Relaxed crystal structures

CsDyMo2O8 (P2/c), relaxed in r2SCAN:
{"group": "P2/c", "cell": {"a": 9.632, "b": 5.035, "c": 8.002, "beta": 92.31}, "sites": [["Cs", "2e", 0, 0.0472, 0.25], ["Dy", "2f", 0.5, 0.9989, 0.25], ["Mo", "4g", 0.3067, 0.4779, 0.4904], ["O", "4g", 0.1421, 0.3882, 0.9803], ["O", "4g", 0.3162, 0.2604, 0.3159], ["O", "4g", 0.3155, 0.2619, 0.6664], ["O", "4g", 0.4344, 0.2502, 0.9968]]}

DyCuW2O8 (P-1), relaxed in r2SCAN:
{"group": "P-1", "cell": {"a": 4.998, "b": 6.014, "c": 6.026, "alpha": 109.58, "beta": 91.8, "gamma": 113.28}, "sites": [["Dy", "1a", 0, 0, 0], ["Cu", "1f", 0.5, 0, 0.5], ["W", "2i", 0.244, 0.4805, 0.6714], ["O", "2i", 0.0054, 0.2538, 0.7864], ["O", "2i", 0.0327, 0.6936, 0.6687], ["O", "2i", 0.4573, 0.296, 0.5237], ["O", "2i", 0.4907, 0.2659, 0.0704]]}

DyCuW2O8 (P2/c), relaxed in r2SCAN:
{"group": "P2/n", "cell": {"a": 9.988, "b": 5.858, "c": 4.988, "beta": 93.87}, "sites": [["Dy", "2e", 0.25, 0.6922, 0.25], ["Cu", "2f", 0.75, 0.718, 0.25], ["W", "4g", 0.0165, 0.1776, 0.2515], ["O", "4g", 0.1148, 0.0816, 0.9662], ["O", "4g", 0.9072, 0.1139, 0.5553], ["O", "4g", 0.1395, 0.3659, 0.412], ["O", "4g", 0.8936, 0.3718, 0.1051]]}

DySnSbO6 (P312), relaxed in r2SCAN:
{"group": "P312", "cell": {"a": 5.293, "c": 4.852}, "sites": [["Dy", "1a", 0, 0, 0], ["Sn", "1d", "1/3", "2/3", 0.5], ["Sb", "1f", "2/3", "1/3", 0.5], ["O", "6l", 0.361, 0.0103, 0.2739]]}
